Relaxed surfaces of Cu3As (Pmmn)

Miller indices refer to the conventional cell with roughly a = 4.1 Å, b = 5.2 Å, c = 4.8 Å. A slab's termination, or an adsorbate's site, needn't be the most stable one. Unless it was free, the lattice is the bulk crystal's, which may come from another functional.

A (001) slab (4 As and 12 Cu atoms), relaxed in RPBE:
16
Lattice="4.3339 0 0 0 5.3395 0 0 0 22.0637" pbc="T T F"
As 1.083 1.335 7.04
Cu 1.083 4.005 7.23
Cu 3.25 0.041 7.896
Cu 3.25 2.629 7.896
Cu 1.083 0.047 9.362
Cu 1.083 2.623 9.362
As 3.25 4.005 10.197
Cu 3.25 1.335 10.29
Cu 1.083 4.005 11.774
As 1.083 1.335 11.867
Cu 3.25 2.716 12.702
Cu 3.25 5.293 12.702
Cu 1.083 2.71 14.168
Cu 1.083 5.299 14.168
Cu 3.25 1.335 14.834
As 3.25 4.005 15.024

A (001) slab with S added as an adsorbate (8 As, 24 Cu and 1 S atoms), relaxed in RPBE with the first 16 atoms held:
33
Lattice="4.3339 5.3395 0 -4.3339 5.3395 0 0 0 22.0637" pbc="T T F"
As 1.083 1.335 5.79
As 1.083 6.674 5.79
Cu -3.25 4.005 5.98
Cu 1.083 4.005 5.98
Cu -1.083 2.629 6.646
Cu -1.083 5.38 6.646
Cu 3.25 5.38 6.646
Cu -1.083 7.969 6.646
Cu 1.083 2.623 8.112
Cu -3.25 5.386 8.112
Cu 1.083 5.386 8.112
Cu 1.083 7.963 8.112
As -1.083 4.005 8.947
As 3.25 4.005 8.947
Cu -1.083 1.335 9.04
Cu -1.083 6.674 9.04
As 1.083 6.674 10.548
As 1.083 1.335 10.553
Cu -3.25 4.005 10.613
Cu 1.083 4.004 10.613
Cu -1.102 2.691 11.439
Cu -1.065 5.319 11.439
Cu 3.232 5.319 11.439
Cu -1.065 8.03 11.439
Cu 1.083 2.824 12.924
Cu -3.25 5.186 12.924
Cu 1.083 5.393 13.006
Cu 1.083 7.955 13.006
Cu -1.02 1.335 13.704
As -1.083 4.005 13.662
As 3.25 4.005 13.662
Cu -1.147 6.674 13.704
S 1.083 1.335 14.719
